Relaxed structures from a DFT study of an adlayer of Al(CH3) on Al-terminated RuAl(100)

They can include metastable forms and reference structures, such as a clean host or a free molecule. Learned potentials proposed many of the starting structures, and made any amorphous part.

A slab (Al60C12H36Ru36), relaxed in rev-vdW-DF2 with the first 48 atoms held:
144
Lattice="10.7907 0 0 -4.1503 9.9606 0 0 0 27.5" pbc="T T F"
Al 0 0 6
Al 4.15 0.83 6
Al 8.3 1.66 6
Al 1.66 2.49 6
Al 5.81 3.32 6
Al -0.83 4.15 6
Al 3.32 4.98 6
Al 7.471 5.81 6
Al 0.83 6.64 6
Al 4.98 7.471 6
Al -1.66 8.3 6
Al 2.49 9.131 6
Ru 2.075 0.415 7.496
Ru 6.225 1.245 7.496
Ru -0.415 2.075 7.496
Ru 3.735 2.905 7.496
Ru 7.886 3.735 7.496
Ru 1.245 4.565 7.496
Ru 5.395 5.395 7.496
Ru -1.245 6.225 7.496
Ru 2.905 7.056 7.496
Ru 7.055 7.886 7.496
Ru 0.415 8.716 7.496
Ru 4.565 9.546 7.496
Al 0 0 8.993
Al 4.15 0.83 8.993
Al 8.3 1.66 8.993
Al 1.66 2.49 8.993
Al 5.81 3.32 8.993
Al -0.83 4.15 8.993
Al 3.32 4.98 8.993
Al 7.471 5.81 8.993
Al 0.83 6.64 8.993
Al 4.98 7.471 8.993
Al -1.66 8.3 8.993
Al 2.49 9.131 8.993
Ru 2.075 0.415 10.489
Ru 6.225 1.245 10.489
Ru -0.415 2.075 10.489
Ru 3.735 2.905 10.489
Ru 7.886 3.735 10.489
Ru 1.245 4.565 10.489
Ru 5.395 5.395 10.489
Ru -1.245 6.225 10.489
Ru 2.905 7.056 10.489
Ru 7.055 7.886 10.489
Ru 0.415 8.716 10.489
Ru 4.565 9.546 10.489
Al 4.984 7.48 11.936
Al 10.789 0 11.956
Al 4.18 0.824 11.981
Al 8.294 1.66 11.979
Al 1.646 2.511 11.96
Al 5.813 3.298 11.967
Al -0.831 4.165 11.998
Al 3.284 4.973 11.957
Al 7.513 5.814 11.98
Al 0.806 6.635 12.005
Al -1.641 8.272 11.995
Al 2.471 9.152 11.983
Ru 2.07 0.42 13.441
Ru 5.386 5.424 13.4
Ru 4.572 9.521 13.441
Ru -0.38 2.061 13.527
Ru 3.708 2.923 13.456
Ru 7.874 3.725 13.48
Ru 2.925 7.036 13.462
Ru 7.04 7.879 13.486
Ru 6.227 1.275 13.629
Ru 1.212 4.556 13.575
Ru 0.441 8.727 13.556
Ru -1.241 6.23 13.661
Al 8.374 1.617 14.835
Al 5.757 3.433 14.824
Al 3.368 4.984 14.838
Al 4.062 0.869 14.858
Al 1.708 2.45 14.888
Al -0.931 4.072 14.92
Al 7.395 5.774 14.868
Al 0.922 6.675 14.907
Al 4.971 7.463 14.889
Al -1.688 8.382 14.871
Al 2.579 9.07 14.869
Al 6.635 9.905 14.851
Al 6.168 1.236 16.402
Al 1.212 4.547 16.536
Al -1.268 6.257 16.5
Al -0.379 1.946 16.609
Al 7.036 7.824 16.687
Al 0.551 8.799 16.681
Al 2.074 0.339 16.797
Al 3.794 2.971 16.765
Al 5.505 5.344 16.791
Al 3.054 6.87 16.839
Al 4.43 9.597 16.865
H 7.209 3.311 17.39
C 7.035 2.322 17.832
H 7.999 1.911 18.121
Al -0.866 4.091 18.359
H -1.357 7.598 18.384
H -0.048 0.942 18.486
C -1.361 6.51 18.512
H 7.199 4.964 18.609
C 6.686 8.179 18.63
C 0.928 8.9 18.648
C -0.325 1.982 18.708
H 6.43 2.442 18.738
H 1.981 4.132 18.675
C 6.121 5.133 18.683
C 2.348 0.155 18.783
C 3.738 2.834 18.779
C 1.041 4.682 18.784
H 1.248 5.751 18.75
C 3.357 6.532 18.813
H 1.9 8.444 18.818
H 5.676 7.848 18.862
H 6.733 9.238 18.883
C 4.059 9.655 18.866
H 1.032 9.957 18.935
H 3.346 0.491 19.046
H 3.442 5.456 18.971
H -2.322 6.254 18.95
H 7.33 0.312 19.064
H 4.514 2.131 19.114
H 4.305 6.958 19.138
H -1.886 9.07 19.085
H 2.783 2.456 19.153
H 5.706 4.253 19.175
H -0.565 6.322 19.238
H 9.589 1.885 19.35
H 0.524 2.355 19.293
H 3.937 3.788 19.276
H 5.954 5.99 19.334
H 7.371 7.663 19.309
H 0.203 8.439 19.326
H 3.85 8.671 19.278
H 9.046 0.089 19.446
H 1.643 0.713 19.405
H 2.582 6.904 19.494
H 0.781 4.472 19.844
H 8.102 3.287 20.108
C 8.933 4.005 20.106
H 8.553 4.953 20.505
H -1.105 3.626 20.823

A slab (Al60C12H36Ru36), relaxed in rev-vdW-DF2 with the first 48 atoms held:
144
Lattice="10.7907 0 0 -4.1503 9.9606 0 0 0 27.5" pbc="T T F"
Al 0 0 6
Al 4.15 0.83 6
Al 8.3 1.66 6
Al 1.66 2.49 6
Al 5.81 3.32 6
Al -0.83 4.15 6
Al 3.32 4.98 6
Al 7.471 5.81 6
Al 0.83 6.64 6
Al 4.98 7.471 6
Al -1.66 8.3 6
Al 2.49 9.131 6
Ru 2.075 0.415 7.496
Ru 6.225 1.245 7.496
Ru -0.415 2.075 7.496
Ru 3.735 2.905 7.496
Ru 7.886 3.735 7.496
Ru 1.245 4.565 7.496
Ru 5.395 5.395 7.496
Ru -1.245 6.225 7.496
Ru 2.905 7.056 7.496
Ru 7.055 7.886 7.496
Ru 0.415 8.716 7.496
Ru 4.565 9.546 7.496
Al 0 0 8.993
Al 4.15 0.83 8.993
Al 8.3 1.66 8.993
Al 1.66 2.49 8.993
Al 5.81 3.32 8.993
Al -0.83 4.15 8.993
Al 3.32 4.98 8.993
Al 7.471 5.81 8.993
Al 0.83 6.64 8.993
Al 4.98 7.471 8.993
Al -1.66 8.3 8.993
Al 2.49 9.131 8.993
Ru 2.075 0.415 10.489
Ru 6.225 1.245 10.489
Ru -0.415 2.075 10.489
Ru 3.735 2.905 10.489
Ru 7.886 3.735 10.489
Ru 1.245 4.565 10.489
Ru 5.395 5.395 10.489
Ru -1.245 6.225 10.489
Ru 2.905 7.056 10.489
Ru 7.055 7.886 10.489
Ru 0.415 8.716 10.489
Ru 4.565 9.546 10.489
Al 4.166 0.86 11.975
Al 8.298 1.638 11.972
Al 1.662 2.516 11.977
Al 5.789 3.307 11.971
Al -0.803 4.141 11.975
Al 3.28 4.975 11.991
Al 7.459 5.828 11.97
Al 0.846 6.615 11.98
Al 4.995 7.481 11.962
Al -1.688 8.302 11.975
Al 2.508 9.149 11.973
Al -4.136 9.931 11.984
Ru 7.877 3.719 13.427
Ru 5.369 5.444 13.449
Ru -1.253 6.216 13.428
Ru 0.43 8.745 13.42
Ru 2.079 0.415 13.482
Ru -0.368 2.063 13.482
Ru 3.7 2.91 13.502
Ru 2.902 7.051 13.514
Ru 4.596 9.503 13.466
Ru 6.243 1.274 13.665
Ru 1.197 4.58 13.672
Ru 7.09 7.839 13.681
Al 8.435 1.629 14.793
Al 5.765 3.467 14.793
Al -1.533 8.315 14.85
Al 2.489 9.083 14.842
Al 4.096 0.785 14.882
Al 1.666 2.457 14.942
Al -0.968 4.124 14.887
Al 3.328 4.986 14.909
Al 7.486 5.661 14.9
Al 0.766 6.759 14.851
Al 4.955 7.479 14.932
Al -4.13 9.956 14.897
Al 6.303 1.324 16.337
Al 7.328 7.708 16.542
Al 0.873 4.796 16.631
Al -0.36 1.918 16.737
Al 3.762 2.892 16.709
Al 2.874 7.054 16.68
Al 2.069 0.418 16.83
Al 5.219 5.491 16.825
Al 4.502 9.592 16.788
H 8.066 2.939 17.239
Al -2.009 5.177 17.331
Al -0.476 7.471 17.289
C 7.08 2.638 17.622
H 6.475 3.529 17.78
Al 1.053 9.508 17.852
C 1.497 4.381 18.477
C 7.095 7.764 18.494
H 7.239 2.16 18.598
H 1.535 3.303 18.633
C 2.58 7.215 18.643
C -0.668 2.29 18.666
C 4.123 2.624 18.653
H 2.489 4.797 18.651
C 1.958 0.475 18.843
H 4.038 1.555 18.828
H -0.549 3.354 18.832
C 5.219 5.406 18.835
H 6.155 8.194 18.818
C 4.541 9.599 18.797
H 5.13 2.918 18.945
H 1.665 6.714 18.944
H 7.141 6.742 18.852
H 9.118 2.018 18.981
H 2.532 8.242 19.006
H -2.883 8.312 18.955
H 0.968 0.126 19.144
H 9.645 0.029 19.158
H 7.902 0.291 19.19
H 2.084 1.491 19.221
H 0.819 4.801 19.233
H 4.298 4.931 19.179
H 5.254 6.418 19.244
H 3.405 6.765 19.203
H 4.399 8.609 19.235
H 0.045 1.778 19.315
H 3.419 3.114 19.331
H 6.056 4.846 19.267
C 8.549 4.839 19.32
H -1.452 9.795 19.34
C -0.531 7.335 19.354
H 8.029 3.895 19.509
H -0.088 6.39 19.683
H -1.557 7.364 19.727
C 5.471 0.093 19.802
H -1.265 4.768 19.814
H 8.009 5.633 19.846
H 0.028 8.136 19.847
H 6.031 1.035 19.88
H 4.506 0.266 20.3
H 1.855 9.295 20.392

A slab (Al60C12H36Ru36), relaxed in rev-vdW-DF2 with the first 48 atoms held:
144
Lattice="10.7907 0 0 -4.1503 9.9606 0 0 0 27.5" pbc="T T F"
Al 0 0 6
Al 4.15 0.83 6
Al 8.3 1.66 6
Al 1.66 2.49 6
Al 5.81 3.32 6
Al -0.83 4.15 6
Al 3.32 4.98 6
Al 7.471 5.81 6
Al 0.83 6.64 6
Al 4.98 7.471 6
Al -1.66 8.3 6
Al 2.49 9.131 6
Ru 2.075 0.415 7.496
Ru 6.225 1.245 7.496
Ru -0.415 2.075 7.496
Ru 3.735 2.905 7.496
Ru 7.886 3.735 7.496
Ru 1.245 4.565 7.496
Ru 5.395 5.395 7.496
Ru -1.245 6.225 7.496
Ru 2.905 7.056 7.496
Ru 7.055 7.886 7.496
Ru 0.415 8.716 7.496
Ru 4.565 9.546 7.496
Al 0 0 8.993
Al 4.15 0.83 8.993
Al 8.3 1.66 8.993
Al 1.66 2.49 8.993
Al 5.81 3.32 8.993
Al -0.83 4.15 8.993
Al 3.32 4.98 8.993
Al 7.471 5.81 8.993
Al 0.83 6.64 8.993
Al 4.98 7.471 8.993
Al -1.66 8.3 8.993
Al 2.49 9.131 8.993
Ru 2.075 0.415 10.489
Ru 6.225 1.245 10.489
Ru -0.415 2.075 10.489
Ru 3.735 2.905 10.489
Ru 7.886 3.735 10.489
Ru 1.245 4.565 10.489
Ru 5.395 5.395 10.489
Ru -1.245 6.225 10.489
Ru 2.905 7.056 10.489
Ru 7.055 7.886 10.489
Ru 0.415 8.716 10.489
Ru 4.565 9.546 10.489
Al 4.126 0.861 11.948
Al 5.772 3.333 11.946
Al 7.446 5.841 11.948
Al -1.698 8.313 11.946
Al 8.343 1.625 11.975
Al 1.654 2.506 12.013
Al -0.781 4.126 11.974
Al 3.303 4.976 12.012
Al 0.872 6.606 11.975
Al 4.975 7.487 12.013
Al 2.539 9.107 11.974
Al 6.623 9.956 12.012
Ru 6.22 1.257 13.395
Ru 7.875 3.747 13.372
Ru -1.251 6.238 13.395
Ru 0.405 8.727 13.372
Ru 2.098 0.395 13.483
Ru 5.418 5.375 13.483
Ru -0.427 2.075 13.588
Ru 3.761 2.881 13.565
Ru 1.232 4.571 13.625
Ru 2.893 7.055 13.588
Ru 7.081 7.862 13.566
Ru 4.552 9.552 13.626
Al 8.202 1.754 14.85
Al -0.946 4.209 14.83
Al 0.732 6.734 14.85
Al 2.374 9.189 14.829
Al 4.194 0.763 14.873
Al 1.696 2.433 14.9
Al 5.889 3.312 14.865
Al 3.385 4.97 14.902
Al 7.514 5.743 14.873
Al 5.016 7.413 14.9
Al -1.581 8.292 14.865
Al -4.085 9.951 14.902
Al -0.454 2.148 16.551
Al 3.821 2.879 16.599
Al 1.081 4.672 16.551
Al 2.866 7.128 16.551
Al 7.141 7.86 16.599
Al 4.401 9.653 16.551
Al 2.121 0.39 16.791
Al 5.441 5.37 16.791
Al 6.895 2.258 17.23
Al 8.617 4.702 17.221
Al -0.575 7.238 17.229
Al 1.147 9.683 17.221
C -0.62 2.122 18.517
C 1.424 4.447 18.494
C 2.701 7.103 18.517
C 4.744 9.427 18.493
C 3.984 2.693 18.555
C 7.304 7.673 18.555
H 1.366 3.391 18.746
H 2.424 4.804 18.722
H 4.686 8.371 18.744
H 5.744 9.784 18.721
C 2.025 0.488 18.792
H 4.119 1.644 18.795
H 9.154 1.852 18.776
C 5.345 5.469 18.792
H 7.439 6.624 18.795
H 1.683 6.832 18.776
H -0.4 3.089 18.949
H 4.864 3.225 18.885
H 2.92 8.069 18.949
H -2.606 8.206 18.884
H 0.045 1.397 18.973
H 3.365 6.377 18.973
H 8.185 0.015 19.118
H 1.989 1.529 19.114
H 3.138 3.068 19.126
H 0.714 4.996 19.119
H 5.31 6.51 19.114
H 6.459 8.049 19.126
C 8.754 4.622 19.234
H 4.457 4.964 19.177
C 1.284 9.602 19.234
H -3.013 9.944 19.177
H 2.895 0.028 19.268
C 6.834 2.29 19.253
H 6.215 5.008 19.268
C -0.636 7.271 19.253
H -1.025 4.905 19.529
H 2.295 9.885 19.529
H 5.966 1.77 19.637
H 6.745 3.322 19.595
H 8.597 3.617 19.604
H -1.504 6.751 19.637
H -0.725 8.303 19.594
H 1.126 8.598 19.604
H 7.715 1.855 19.74
H 0.245 6.836 19.74
H 4.738 0.299 19.767
H 8.058 5.279 19.767

A slab (Al48Ru36), relaxed in rev-vdW-DF2 with the first 48 atoms held:
84
Lattice="10.7907 0 0 -4.1503 9.9606 0 0 0 27.5" pbc="T T F"
Al 0 0 6
Al 4.15 0.83 6
Al 8.3 1.66 6
Al 1.66 2.49 6
Al 5.81 3.32 6
Al -0.83 4.15 6
Al 3.32 4.98 6
Al 7.471 5.81 6
Al 0.83 6.64 6
Al 4.98 7.471 6
Al -1.66 8.3 6
Al 2.49 9.131 6
Ru 2.075 0.415 7.496
Ru 6.225 1.245 7.496
Ru -0.415 2.075 7.496
Ru 3.735 2.905 7.496
Ru 7.886 3.735 7.496
Ru 1.245 4.565 7.496
Ru 5.395 5.395 7.496
Ru -1.245 6.225 7.496
Ru 2.905 7.056 7.496
Ru 7.055 7.886 7.496
Ru 0.415 8.716 7.496
Ru 4.565 9.546 7.496
Al 0 0 8.993
Al 4.15 0.83 8.993
Al 8.3 1.66 8.993
Al 1.66 2.49 8.993
Al 5.81 3.32 8.993
Al -0.83 4.15 8.993
Al 3.32 4.98 8.993
Al 7.471 5.81 8.993
Al 0.83 6.64 8.993
Al 4.98 7.471 8.993
Al -1.66 8.3 8.993
Al 2.49 9.131 8.993
Ru 2.075 0.415 10.489
Ru 6.225 1.245 10.489
Ru -0.415 2.075 10.489
Ru 3.735 2.905 10.489
Ru 7.886 3.735 10.489
Ru 1.245 4.565 10.489
Ru 5.395 5.395 10.489
Ru -1.245 6.225 10.489
Ru 2.905 7.056 10.489
Ru 7.055 7.886 10.489
Ru 0.415 8.716 10.489
Ru 4.565 9.546 10.489
Al 0 0 11.967
Al 4.15 0.83 11.967
Al 8.3 1.66 11.967
Al 1.66 2.49 11.966
Al 5.81 3.32 11.967
Al -0.83 4.15 11.966
Al 3.32 4.98 11.966
Al 7.47 5.81 11.967
Al 0.831 6.64 11.967
Al 4.98 7.471 11.967
Al -1.66 8.301 11.967
Al 2.49 9.131 11.967
Ru 2.075 0.416 13.532
Ru 6.225 1.245 13.534
Ru -0.415 2.075 13.529
Ru 3.735 2.905 13.532
Ru 7.885 3.734 13.53
Ru 1.246 4.565 13.53
Ru 5.395 5.395 13.53
Ru -1.245 6.226 13.53
Ru 2.906 7.056 13.531
Ru 7.055 7.886 13.531
Ru 0.415 8.716 13.531
Ru 4.565 9.545 13.532
Al 0 0 14.792
Al 4.15 0.83 14.792
Al 8.302 1.66 14.792
Al 1.659 2.49 14.792
Al 5.81 3.321 14.792
Al -0.83 4.15 14.788
Al 3.321 4.98 14.792
Al 7.471 5.81 14.789
Al 0.83 6.64 14.789
Al 4.981 7.47 14.792
Al -1.66 8.3 14.79
Al 2.49 9.13 14.792
